Relaxed structures from a DFT study of these cases:
- tetrakis(dimethylamido)zirconium adsorbed on a full inhibitor layer of bis(dimethylamino)dimethylsilane (bound by SiMe2(NMe2)2 → SiC4H12N* + C2H6N*; 1.1 per nm²) on bare TiN(100)
- the reaction [C4H12NSi]* + Zr(NMe2)4 → NMe2* + [C4H12NSi]Zr(NMe2)3* (Zr(NMe2)4 = tetrakis(dimethylamido)zirconium) at a full inhibitor layer of bis(dimethylamino)dimethylsilane (bound by SiMe2(NMe2)2 → SiC4H12N* + C2H6N*; 1.1 per nm²) on bare TiN(100)
- tetrakis(dimethylamido)zirconium adsorbed on a full inhibitor layer of bis(dimethylamino)dimethylsilane (bound by SiMe2(NMe2)2 → SiC4H12N* + C2H6N*; 1.1 per nm²), less one molecule per cell, on bare TiN(100)
- the reaction Zr(NMe2)4 → C8H23N4Zr* + H* (by C-H scission, on the surface's metal atoms; Zr(NMe2)4 = tetrakis(dimethylamido)zirconium) at a full inhibitor layer of bis(dimethylamino)dimethylsilane (bound by SiMe2(NMe2)2 → SiC4H12N* + C2H6N*; 1.1 per nm²), less one molecule per cell, on bare TiN(100)

They can include metastable forms and reference structures, such as a clean host or a free molecule. Learned potentials proposed many of the starting structures, and made any amorphous part.

A slab (C20H60N88Si2Ti80Zr), relaxed in r2SCAN+rVV10 with the first 80 atoms held:
251
Lattice="13.3585 0 0 0 13.3585 0 0 0 30" pbc="T T F"
N 0 0 6
N 6.679 0 6
Ti 4.676 0.668 6
Ti 11.355 0.668 6
N 2.672 1.336 6
N 9.351 1.336 6
Ti 0.668 2.004 6
Ti 7.347 2.004 6
N 5.343 2.672 6
N 12.023 2.672 6
Ti 3.34 3.34 6
Ti 10.019 3.34 6
N 1.336 4.008 6
N 8.015 4.008 6
Ti 6.011 4.676 6
Ti 12.691 4.676 6
N 4.008 5.343 6
N 10.687 5.343 6
Ti 2.004 6.011 6
Ti 8.683 6.011 6
N 0 6.679 6
N 6.679 6.679 6
Ti 4.676 7.347 6
Ti 11.355 7.347 6
N 2.672 8.015 6
N 9.351 8.015 6
Ti 0.668 8.683 6
Ti 7.347 8.683 6
N 5.343 9.351 6
N 12.023 9.351 6
Ti 3.34 10.019 6
Ti 10.019 10.019 6
N 1.336 10.687 6
N 8.015 10.687 6
Ti 6.011 11.355 6
Ti 12.691 11.355 6
N 4.008 12.023 6
N 10.687 12.023 6
Ti 2.004 12.691 6
Ti 8.683 12.691 6
Ti 0 0 8.112
Ti 6.679 0 8.112
N 4.676 0.668 8.112
N 11.355 0.668 8.112
Ti 2.672 1.336 8.112
Ti 9.351 1.336 8.112
N 0.668 2.004 8.112
N 7.347 2.004 8.112
Ti 5.343 2.672 8.112
Ti 12.023 2.672 8.112
N 3.34 3.34 8.112
N 10.019 3.34 8.112
Ti 1.336 4.008 8.112
Ti 8.015 4.008 8.112
N 6.011 4.676 8.112
N 12.691 4.676 8.112
Ti 4.008 5.343 8.112
Ti 10.687 5.343 8.112
N 2.004 6.011 8.112
N 8.683 6.011 8.112
Ti 0 6.679 8.112
Ti 6.679 6.679 8.112
N 4.676 7.347 8.112
N 11.355 7.347 8.112
Ti 2.672 8.015 8.112
Ti 9.351 8.015 8.112
N 0.668 8.683 8.112
N 7.347 8.683 8.112
Ti 5.343 9.351 8.112
Ti 12.023 9.351 8.112
N 3.34 10.019 8.112
N 10.019 10.019 8.112
Ti 1.336 10.687 8.112
Ti 8.015 10.687 8.112
N 6.011 11.355 8.112
N 12.691 11.355 8.112
Ti 4.008 12.023 8.112
Ti 10.687 12.023 8.112
N 2.004 12.691 8.112
N 8.683 12.691 8.112
Ti 4.694 0.664 10.243
Ti 11.391 0.658 10.208
N 2.677 1.332 10.239
N 9.36 1.338 10.236
Ti 0.66 1.976 10.216
Ti 7.328 1.992 10.23
N 5.342 2.669 10.228
N 12.024 2.672 10.236
Ti 3.348 3.326 10.223
Ti 10.023 3.356 10.229
N 1.332 4.002 10.24
N 8.014 4.009 10.232
Ti 6.006 4.668 10.224
Ti 12.671 4.692 10.236
N 10.687 5.344 10.24
N 4.007 5.35 10.236
Ti 2.002 6.016 10.223
Ti 8.712 6.02 10.234
N -0.001 6.679 10.236
N 6.68 6.679 10.238
Ti 11.351 7.333 10.222
Ti 4.678 7.374 10.2
N 2.671 8.019 10.231
N 9.342 8.019 10.233
Ti 0.658 8.677 10.221
Ti 7.317 8.696 10.226
N 12.024 9.357 10.236
Ti 3.375 10.012 10.22
Ti 10.024 10.005 10.221
N 1.343 10.684 10.233
N 8.018 10.687 10.234
Ti 6.009 11.35 10.226
Ti 12.701 11.384 10.204
N 4.003 12.026 10.24
N 10.682 12.025 10.237
Ti 1.979 12.704 10.216
Ti 8.663 12.699 10.223
N 6.679 13.353 10.235
N 0.002 0 10.253
N 5.344 9.354 10.254
Ti 2.579 1.365 12.226
Ti 9.366 1.364 12.22
Ti 12.05 2.653 12.225
Ti 5.365 2.771 12.239
Ti 1.343 4.015 12.223
Ti 8.014 4.01 12.216
Ti 3.979 5.352 12.223
Ti 0.097 6.66 12.233
Ti 6.666 6.658 12.224
Ti 2.68 8.037 12.226
Ti 9.264 8.056 12.227
Ti 12.05 9.436 12.213
Ti 1.328 10.686 12.212
Ti 8.016 10.684 12.221
Ti 3.978 11.935 12.222
Ti 10.666 12.033 12.221
N 11.351 0.667 12.35
Ti 10.648 5.229 12.317
N 4.67 7.327 12.32
N 12.682 11.341 12.348
N 6.01 11.36 12.346
N 2.016 12.684 12.346
Ti 6.806 13.332 12.301
N 0.666 2.01 12.374
N 7.349 2.011 12.366
N 3.333 3.337 12.381
N 10.021 3.319 12.406
N 6.007 4.69 12.397
N 12.7 4.679 12.377
N 2.011 6.019 12.404
N 8.678 6.02 12.374
N 0.664 8.691 12.38
N 7.344 8.681 12.388
N 3.329 10.023 12.356
N 10.022 10.021 12.379
N 8.71 12.69 12.392
Ti 5.349 9.339 12.509
Ti 0 13.325 12.522
N 4.664 0.665 12.639
N 11.362 7.374 12.676
Si 4.955 0.673 14.349
Si 11.236 7.162 14.385
N 5.16 9.177 14.517
N 13.355 13.21 14.519
N 6.614 0.052 14.634
H 5.537 3.169 14.551
H 3.066 9.05 14.632
N 10.714 5.47 14.672
H 8.957 8.237 14.721
H 1.084 11.426 14.716
H 7.546 1.945 14.82
H 12.462 1.702 14.875
H 12.665 4.675 14.87
H 8.649 5.897 14.852
H 0.353 6.885 14.882
H 6.027 11.378 14.858
H 3.912 7.513 14.972
H 7.191 9.332 15.002
H 3.792 11.892 14.993
H 8.607 0.548 15.074
C 4.927 2.404 15.055
H 3.913 2.801 15.112
H 1.584 3.185 15.076
H 9.098 4.205 15.115
C 3.964 8.616 15.092
H 10.279 9.319 15.146
H 7.76 11.705 15.065
H 2.711 13.288 15.091
H 11.348 3.538 15.189
H 6.547 7.695 15.17
C 9.954 8.276 15.176
H 13.135 8.512 15.197
H 12.749 11.296 15.233
C 0.266 11.977 15.203
H 11.443 0.328 15.337
C 12.49 0.693 15.299
C 7.601 0.948 15.251
C 11.679 4.574 15.319
C 9.402 5.246 15.289
C 12.86 7.456 15.27
C 6.301 8.774 15.294
C 6.748 12.088 15.258
C 3.739 12.954 15.269
H 2.146 5.553 15.601
H 6.695 4.796 16.002
H 5.049 5.437 16.034
H 5.334 2.367 16.073
C 1.544 3.003 16.169
H 9.813 7.986 16.223
H 3.894 8.814 16.175
H 0.581 12.146 16.247
H 12.837 0.784 16.342
H 7.453 1.013 16.338
H 1.832 1.959 16.323
H 12.765 7.2 16.33
H 6.623 12.153 16.349
H 3.939 13.011 16.344
H 11.749 4.771 16.398
H 9.433 5.408 16.376
H 6.14 8.932 16.374
H 0.49 3.109 16.467
C 5.928 5.245 16.655
C 2.053 5.284 16.668
N 2.405 3.9 16.893
H 1.02 5.505 16.976
H 6.32 6.216 16.995
H 2.714 5.959 17.226
N 5.596 4.387 17.764
H 7.541 3.625 18.137
H 5.043 13.081 18.24
H 2.513 0.034 18.299
Zr 3.83 3.515 18.332
H 6.05 1.12 18.643
C 6.718 4.153 18.646
N 3.994 1.501 18.707
C 5.114 0.611 18.886
H 1.895 1.583 18.873
C 2.722 0.867 18.988
H 7.127 5.091 19.05
H 4.136 6.327 19.435
H 6.417 3.537 19.504
H 5.187 0.246 19.922
H 2.67 0.473 20.014
N 3.297 4.511 20.071
C 3.557 5.92 20.268
H 2.628 6.506 20.349
H 2.389 2.877 21.031
C 2.581 3.942 21.189
H 4.134 6.102 21.189
H 1.609 4.434 21.35
H 3.147 4.036 22.129

A slab (C20H60N88Si2Ti80Zr), relaxed in r2SCAN+rVV10 with the first 80 atoms held:
251
Lattice="13.3585 0 0 0 13.3585 0 0 0 30" pbc="T T F"
N 0 0 6
N 6.679 0 6
Ti 4.676 0.668 6
Ti 11.355 0.668 6
N 2.672 1.336 6
N 9.351 1.336 6
Ti 0.668 2.004 6
Ti 7.347 2.004 6
N 5.343 2.672 6
N 12.023 2.672 6
Ti 3.34 3.34 6
Ti 10.019 3.34 6
N 1.336 4.008 6
N 8.015 4.008 6
Ti 6.011 4.676 6
Ti 12.691 4.676 6
N 4.008 5.343 6
N 10.687 5.343 6
Ti 2.004 6.011 6
Ti 8.683 6.011 6
N 0 6.679 6
N 6.679 6.679 6
Ti 4.676 7.347 6
Ti 11.355 7.347 6
N 2.672 8.015 6
N 9.351 8.015 6
Ti 0.668 8.683 6
Ti 7.347 8.683 6
N 5.343 9.351 6
N 12.023 9.351 6
Ti 3.34 10.019 6
Ti 10.019 10.019 6
N 1.336 10.687 6
N 8.015 10.687 6
Ti 6.011 11.355 6
Ti 12.691 11.355 6
N 4.008 12.023 6
N 10.687 12.023 6
Ti 2.004 12.691 6
Ti 8.683 12.691 6
Ti 0 0 8.112
Ti 6.679 0 8.112
N 4.676 0.668 8.112
N 11.355 0.668 8.112
Ti 2.672 1.336 8.112
Ti 9.351 1.336 8.112
N 0.668 2.004 8.112
N 7.347 2.004 8.112
Ti 5.343 2.672 8.112
Ti 12.023 2.672 8.112
N 3.34 3.34 8.112
N 10.019 3.34 8.112
Ti 1.336 4.008 8.112
Ti 8.015 4.008 8.112
N 6.011 4.676 8.112
N 12.691 4.676 8.112
Ti 4.008 5.343 8.112
Ti 10.687 5.343 8.112
N 2.004 6.011 8.112
N 8.683 6.011 8.112
Ti 0 6.679 8.112
Ti 6.679 6.679 8.112
N 4.676 7.347 8.112
N 11.355 7.347 8.112
Ti 2.672 8.015 8.112
Ti 9.351 8.015 8.112
N 0.668 8.683 8.112
N 7.347 8.683 8.112
Ti 5.343 9.351 8.112
Ti 12.023 9.351 8.112
N 3.34 10.019 8.112
N 10.019 10.019 8.112
Ti 1.336 10.687 8.112
Ti 8.015 10.687 8.112
N 6.011 11.355 8.112
N 12.691 11.355 8.112
Ti 4.008 12.023 8.112
Ti 10.687 12.023 8.112
N 2.004 12.691 8.112
N 8.683 12.691 8.112
Ti 4.694 0.664 10.237
Ti 11.392 0.658 10.209
N 2.677 1.332 10.24
N 9.361 1.338 10.236
Ti 0.662 1.976 10.216
Ti 7.327 1.992 10.229
N 5.342 2.669 10.229
N 12.024 2.672 10.236
Ti 3.348 3.325 10.224
Ti 10.023 3.356 10.228
N 1.332 4.002 10.241
N 8.014 4.009 10.232
Ti 6.006 4.668 10.223
Ti 12.671 4.692 10.235
N 10.687 5.344 10.238
N 4.007 5.35 10.236
Ti 2.001 6.017 10.224
Ti 8.712 6.019 10.232
N 0 6.679 10.236
N 6.68 6.678 10.238
Ti 11.352 7.332 10.219
Ti 4.679 7.374 10.2
N 2.671 8.019 10.231
N 9.342 8.019 10.233
Ti 0.659 8.678 10.221
Ti 7.317 8.696 10.225
N 12.024 9.357 10.236
Ti 3.375 10.013 10.221
Ti 10.024 10.005 10.22
N 1.344 10.684 10.233
N 8.017 10.687 10.233
Ti 6.008 11.351 10.226
Ti 12.701 11.384 10.201
N 4.002 12.027 10.242
N 10.682 12.024 10.236
Ti 1.977 12.705 10.22
Ti 8.662 12.7 10.222
N 6.678 13.353 10.235
N 0.002 0 10.255
N 5.343 9.355 10.254
Ti 2.58 1.364 12.229
Ti 9.366 1.363 12.218
Ti 12.051 2.654 12.224
Ti 5.365 2.771 12.239
Ti 1.344 4.014 12.223
Ti 8.014 4.01 12.216
Ti 3.98 5.353 12.222
Ti 0.097 6.66 12.234
Ti 6.666 6.657 12.223
Ti 2.681 8.037 12.226
Ti 9.264 8.056 12.227
Ti 12.049 9.435 12.213
Ti 1.327 10.686 12.214
Ti 8.016 10.684 12.22
Ti 3.978 11.937 12.225
Ti 10.663 12.033 12.22
Ti 10.646 5.23 12.315
N 4.67 7.327 12.32
N 12.68 11.338 12.339
N 6.01 11.361 12.345
Ti 6.806 13.333 12.3
N 11.352 0.666 12.351
N 0.666 2.01 12.375
N 7.349 2.012 12.364
N 3.334 3.338 12.385
N 10.021 3.319 12.405
N 6.008 4.69 12.398
N 12.7 4.679 12.377
N 2.012 6.02 12.404
N 8.678 6.02 12.373
N 0.664 8.691 12.38
N 7.344 8.681 12.388
N 3.33 10.024 12.357
N 10.021 10.021 12.379
N 2.014 12.687 12.355
N 8.71 12.69 12.389
Ti 5.351 9.338 12.513
Ti 13.355 13.324 12.529
N 4.666 0.667 12.654
N 11.362 7.372 12.679
Si 4.974 0.671 14.363
Si 11.253 7.148 14.387
N 5.172 9.17 14.517
N 13.319 13.15 14.527
N 6.637 0.05 14.628
H 5.542 3.171 14.569
H 3.078 9.062 14.631
N 10.714 5.459 14.668
H 1.219 11.473 14.669
H 7.561 1.946 14.823
H 12.657 4.647 14.85
H 8.994 8.243 14.755
H 6.053 11.374 14.849
H 12.101 1.448 14.917
H 8.653 5.906 14.861
H 0.378 6.834 14.852
H 8.637 0.552 15.033
H 1.495 2.795 15.033
H 3.91 7.523 14.999
H 7.205 9.308 14.995
H 7.79 11.698 15.02
H 3.815 11.888 14.994
C 4.943 2.4 15.077
H 3.921 2.781 15.139
H 9.085 4.209 15.116
C 3.97 8.629 15.1
H 2.745 13.289 15.141
C 7.631 0.943 15.237
H 11.336 3.513 15.15
H 6.542 7.681 15.192
C 9.996 8.275 15.199
H 13.18 8.464 15.192
H 10.33 9.315 15.16
H 12.89 11.162 15.151
C 0.344 11.919 15.163
C 6.783 12.08 15.238
C 12.307 0.449 15.311
C 11.672 4.546 15.299
C 9.402 5.246 15.291
C 12.894 7.41 15.255
C 6.31 8.765 15.299
C 3.773 12.945 15.29
H 11.341 13.259 15.31
H 2.171 5.177 15.401
H 4.942 5.193 15.98
H 5.352 2.36 16.094
C 1.371 2.707 16.129
H 9.867 7.991 16.249
H 3.901 8.848 16.179
H 0.628 12.071 16.218
H 7.506 0.99 16.327
H 0.306 2.881 16.34
H 6.663 4.93 16.281
H 12.806 7.143 16.313
H 6.685 12.136 16.331
H 12.609 0.556 16.365
H 1.596 1.671 16.393
H 11.744 4.721 16.382
H 9.441 5.403 16.378
H 6.153 8.943 16.376
H 3.998 12.984 16.361
C 1.993 5.001 16.478
H 0.967 5.328 16.701
N 2.219 3.623 16.846
C 5.717 5.252 16.75
H 2.671 5.675 17.024
H 5.836 6.312 17.023
N 5.38 4.439 17.894
H 5.493 13.214 18.127
Zr 3.649 3.387 18.292
H 2.939 13.053 18.388
H 6.242 1.423 18.477
N 4.157 1.421 18.622
H 7.357 4.202 18.612
C 5.427 0.754 18.762
C 6.368 4.557 18.944
C 3.043 0.586 19.025
H 2.098 1.141 18.955
H 1.313 5.205 19.29
H 6.489 5.597 19.285
H 5.608 0.421 19.797
H 6.086 3.957 19.817
H 3.139 0.242 20.066
N 2.863 4.038 20.093
C 1.743 4.936 20.259
H 2.034 5.87 20.766
H 0.94 4.481 20.86
H 4.253 2.948 21.228
C 3.44 3.667 21.365
H 3.849 4.536 21.907
H 2.696 3.196 22.027

A slab (C20H60N88Si2Ti80Zr), relaxed in r2SCAN+rVV10 with the first 80 atoms held:
251
Lattice="13.3585 0 0 0 13.3585 0 0 0 30" pbc="T T F"
N 0 0 6
N 6.679 0 6
Ti 4.676 0.668 6
Ti 11.355 0.668 6
N 2.672 1.336 6
N 9.351 1.336 6
Ti 0.668 2.004 6
Ti 7.347 2.004 6
N 5.343 2.672 6
N 12.023 2.672 6
Ti 3.34 3.34 6
Ti 10.019 3.34 6
N 1.336 4.008 6
N 8.015 4.008 6
Ti 6.011 4.676 6
Ti 12.691 4.676 6
N 4.008 5.343 6
N 10.687 5.343 6
Ti 2.004 6.011 6
Ti 8.683 6.011 6
N 0 6.679 6
N 6.679 6.679 6
Ti 4.676 7.347 6
Ti 11.355 7.347 6
N 2.672 8.015 6
N 9.351 8.015 6
Ti 0.668 8.683 6
Ti 7.347 8.683 6
N 5.343 9.351 6
N 12.023 9.351 6
Ti 3.34 10.019 6
Ti 10.019 10.019 6
N 1.336 10.687 6
N 8.015 10.687 6
Ti 6.011 11.355 6
Ti 12.691 11.355 6
N 4.008 12.023 6
N 10.687 12.023 6
Ti 2.004 12.691 6
Ti 8.683 12.691 6
Ti 0 0 8.112
Ti 6.679 0 8.112
N 4.676 0.668 8.112
N 11.355 0.668 8.112
Ti 2.672 1.336 8.112
Ti 9.351 1.336 8.112
N 0.668 2.004 8.112
N 7.347 2.004 8.112
Ti 5.343 2.672 8.112
Ti 12.023 2.672 8.112
N 3.34 3.34 8.112
N 10.019 3.34 8.112
Ti 1.336 4.008 8.112
Ti 8.015 4.008 8.112
N 6.011 4.676 8.112
N 12.691 4.676 8.112
Ti 4.008 5.343 8.112
Ti 10.687 5.343 8.112
N 2.004 6.011 8.112
N 8.683 6.011 8.112
Ti 0 6.679 8.112
Ti 6.679 6.679 8.112
N 4.676 7.347 8.112
N 11.355 7.347 8.112
Ti 2.672 8.015 8.112
Ti 9.351 8.015 8.112
N 0.668 8.683 8.112
N 7.347 8.683 8.112
Ti 5.343 9.351 8.112
Ti 12.023 9.351 8.112
N 3.34 10.019 8.112
N 10.019 10.019 8.112
Ti 1.336 10.687 8.112
Ti 8.015 10.687 8.112
N 6.011 11.355 8.112
N 12.691 11.355 8.112
Ti 4.008 12.023 8.112
Ti 10.687 12.023 8.112
N 2.004 12.691 8.112
N 8.683 12.691 8.112
Ti 4.694 0.663 10.222
Ti 11.391 0.655 10.211
N 2.678 1.331 10.241
N 9.362 1.338 10.234
Ti 0.662 1.975 10.214
Ti 7.33 1.992 10.226
N 5.341 2.669 10.229
N 12.025 2.673 10.237
Ti 3.346 3.328 10.226
Ti 10.025 3.357 10.227
N 1.33 4.001 10.235
N 8.013 4.008 10.23
Ti 6.001 4.67 10.222
Ti 12.672 4.697 10.243
N 10.687 5.345 10.242
N 4.006 5.35 10.228
Ti 2.001 6.013 10.229
Ti 8.711 6.017 10.225
N 0.001 6.68 10.231
N 6.68 6.679 10.234
Ti 11.356 7.33 10.213
Ti 4.679 7.372 10.201
N 2.67 8.02 10.233
N 9.342 8.019 10.237
Ti 0.654 8.675 10.225
Ti 7.308 8.699 10.223
N 12.024 9.357 10.237
Ti 3.382 10.015 10.231
Ti 10.026 10.009 10.22
N 1.345 10.682 10.237
N 8.018 10.687 10.234
Ti 6.006 11.35 10.229
Ti 12.702 11.383 10.201
N 4.003 12.027 10.245
N 10.682 12.024 10.235
Ti 1.978 12.703 10.224
Ti 8.662 12.7 10.223
N 6.678 13.354 10.236
N 0.002 -0.001 10.256
N 5.343 9.356 10.26
Ti 2.582 1.364 12.228
Ti 9.367 1.365 12.216
Ti 12.05 2.659 12.223
Ti 5.367 2.77 12.233
Ti 1.342 4.009 12.219
Ti 8.013 4.01 12.211
Ti 3.979 5.346 12.226
Ti 0.098 6.652 12.243
Ti 6.665 6.659 12.216
Ti 2.684 8.037 12.219
Ti 9.271 8.056 12.218
Ti 12.042 9.434 12.215
Ti 1.329 10.684 12.22
Ti 8.016 10.685 12.22
Ti 3.983 11.936 12.232
Ti 10.662 12.031 12.221
Ti 10.631 5.237 12.322
N 4.668 7.33 12.318
N 12.679 11.336 12.333
N 6.013 11.366 12.337
Ti 6.81 13.339 12.302
N 11.353 0.668 12.351
N 0.666 2.006 12.364
N 7.348 2.013 12.361
N 3.336 3.334 12.379
N 10.018 3.322 12.407
N 6.01 4.688 12.39
N 12.695 4.676 12.387
N 2.014 6.017 12.393
N 8.673 6.022 12.361
N 0.665 8.691 12.379
N 7.347 8.679 12.388
N 3.338 10.019 12.388
N 10.019 10.02 12.385
N 2.014 12.689 12.362
N 8.71 12.692 12.388
Ti 13.351 13.324 12.528
Ti 5.361 9.33 12.571
N 4.666 0.675 12.684
N 11.353 7.38 12.697
Si 4.993 0.694 14.385
Si 11.423 7.103 14.399
H 0.525 6.344 14.529
N 13.289 13.099 14.528
N 6.66 0.078 14.63
H 5.573 3.179 14.624
H 4.168 5.072 14.572
N 5.326 9.27 14.575
H 1.337 11.542 14.634
N 10.641 5.514 14.688
H 7.598 1.969 14.807
H 1.956 3.737 14.788
H 7.395 9.022 14.803
H 6.09 11.402 14.832
H 11.845 1.208 14.948
H 12.438 4.446 14.924
H 8.674 6.292 14.854
H 3.266 9.584 14.857
H 8.663 0.569 15.028
H 0.367 2.95 14.978
H 4.453 6.763 15.036
H 3.763 11.95 14.97
C 4.976 2.411 15.136
H 8.819 4.554 15.123
C 13.182 7.004 15.062
H 0.27 8.001 15.085
H 9.499 8.568 15.123
H 13.031 11.055 15.055
H 7.814 11.733 15.06
C 0.413 11.881 15.121
C 7.66 0.969 15.23
H 1.818 2.025 15.237
H 3.96 2.795 15.218
H 10.964 3.503 15.202
H 2.831 6.081 15.174
C 6.801 12.114 15.25
H 11.277 12.91 15.201
H 2.781 0.02 15.256
C 12.164 0.219 15.289
C 9.305 5.524 15.296
C 3.899 5.858 15.312
H 11.046 9.374 15.306
C 3.797 12.983 15.334
C 1.38 3.025 15.396
C 11.44 4.479 15.351
C 10.542 8.408 15.411
C 6.476 8.935 15.383
C 4.17 9.373 15.434
H 6.427 7.903 15.774
H 3.995 8.453 16.016
H 5.395 2.348 16.146
H 13.167 6.613 16.084
H 6.133 4.763 16.188
H 4.289 10.175 16.185
H 0.654 12.007 16.191
H 7.54 1.026 16.32
H 6.562 9.591 16.267
H 6.67 12.172 16.34
H 12.397 0.284 16.363
H 11.523 4.658 16.433
H 9.364 5.681 16.382
H 4.069 12.932 16.394
H 10.554 8.136 16.472
N 4.171 5.407 16.657
N 1.38 3.421 16.78
C 5.582 5.32 16.961
H 6.045 6.314 17.031
H 12.862 2.572 17.289
H 0.884 1.482 17.477
C 0.564 2.531 17.581
H 1.04 8.471 17.606
Zr 2.51 4.874 17.742
H 5.733 4.813 17.917
H 2.729 8.027 17.906
H 12.616 6.825 18.191
H 3.829 2.484 18.27
N 1.354 6.493 18.296
C 1.708 7.895 18.268
H 0.629 2.792 18.643
H 13.102 5.228 18.782
C 0.011 6.29 18.794
C 3.787 2.757 19.333
H 1.642 8.35 19.268
N 3.158 4.053 19.503
H 4.818 2.746 19.715
H 3.233 1.959 19.849
H 13.259 6.649 19.829
C 3.041 4.435 20.889
H 2.553 5.408 20.971
H 4.026 4.507 21.374
H 2.452 3.705 21.466
